Relaxed structures from a DFT study of perovskite SrTiO3 with 1 Ga for Ti and 1 Nb for Ti in 4 formula units; lowest arrangement found, stress-free

They can include metastable forms, forms that only their symmetry keeps from distorting, and reference structures, such as a clean host or a free molecule. Many lattices were held, and may come from another functional. Learned potentials proposed many of the starting structures, and made any amorphous part.

A crystal, started in the perovskite structure (GaNbSr4Ti2O12), loosely relaxed in PBEsol with the lattice free:
{"group": "P-1", "cell": {"a": 5.512, "b": 5.512, "c": 7.888, "alpha": 90.03, "beta": 90.03, "gamma": 90.0}, "sites": [["Ga", "1f", 0.5, 0, 0.5], ["Nb", "1g", 0, 0.5, 0.5], ["O", "2i", 0.0029, 0.4973, 0.2481], ["O", "2i", 0.2116, 0.2136, 0.5026], ["O", "2i", 0.2264, 0.7694, 0.9998], ["O", "2i", 0.2694, 0.2735, 0.9975], ["O", "2i", 0.2864, 0.7116, 0.5002], ["O", "2i", 0.4971, 0.0025, 0.245], ["Sr", "2i", 0.0005, 0.0004, 0.2445], ["Sr", "2i", 0.5, 0.5, 0.2446], ["Ti", "1c", 0, 0.5, 0], ["Ti", "1d", 0.5, 0, 0]]}

A crystal, started in the perovskite structure (GaNbSr4Ti2O12), loosely relaxed in PBEsol with the lattice free:
{"group": "P4/m", "cell": {"a": 5.502, "c": 7.909}, "sites": [["Ga", "1b", 0, 0, 0.5], ["Nb", "1c", 0.5, 0.5, 0], ["O", "2g", 0, 0, 0.2425], ["O", "2h", 0.5, 0.5, 0.2491], ["O", "4j", 0.203, 0.2979, 0], ["O", "4k", 0.2432, 0.7374, 0.5], ["Sr", "4i", 0, 0.5, 0.2667], ["Ti", "1a", 0, 0, 0], ["Ti", "1d", 0.5, 0.5, 0.5]]}

A crystal, started in the perovskite structure (GaNbSr4Ti2O12), relaxed in PBEsol with the lattice free:
{"group": "P4", "cell": {"a": 5.503, "c": 7.901}, "sites": [["Ga", "1a", 0, 0, 0.2609], ["Nb", "1a", 0, 0, 0.7608], ["O", "1a", 0, 0, 0.0088], ["O", "1a", 0, 0, 0.5139], ["O", "1b", 0.5, 0.5, 0.0083], ["O", "1b", 0.5, 0.5, 0.5171], ["O", "4d", 0.2049, 0.2977, 0.7617], ["O", "4d", 0.2425, 0.7377, 0.2618], ["Sr", "2c", 0, 0.5, 0.0262], ["Sr", "2c", 0, 0.5, 0.4919], ["Ti", "1b", 0.5, 0.5, 0.2535], ["Ti", "1b", 0.5, 0.5, 0.7549]]}

A crystal, started in the perovskite structure (GaNbSr4Ti2O12), relaxed in r2SCAN+rVV10 with the lattice free:
{"group": "P4", "cell": {"a": 5.512, "c": 7.902}, "sites": [["Ga", "1a", 0, 0, 0.261], ["Nb", "1a", 0, 0, 0.7608], ["O", "1a", 0, 0, 0.0088], ["O", "1a", 0, 0, 0.5135], ["O", "1b", 0.5, 0.5, 0.0082], ["O", "1b", 0.5, 0.5, 0.5168], ["O", "4d", 0.2074, 0.2953, 0.7614], ["O", "4d", 0.2453, 0.7411, 0.2615], ["Sr", "2c", 0, 0.5, 0.0265], ["Sr", "2c", 0, 0.5, 0.4922], ["Ti", "1b", 0.5, 0.5, 0.2546], ["Ti", "1b", 0.5, 0.5, 0.7557]]}

A crystal, started in the perovskite structure (GaNbSr4Ti2O12), relaxed in LDA with the lattice free:
{"group": "P4/m", "cell": {"a": 5.451, "c": 7.825}, "sites": [["Ga", "1c", 0.5, 0.5, 0], ["Nb", "1d", 0.5, 0.5, 0.5], ["O", "2g", 0, 0, 0.2543], ["O", "2h", 0.5, 0.5, 0.2517], ["O", "4j", 0.2379, 0.2578, 0], ["O", "4k", 0.1986, 0.7017, 0.5], ["Sr", "4i", 0, 0.5, 0.2324], ["Ti", "1a", 0, 0, 0], ["Ti", "1b", 0, 0, 0.5]]}
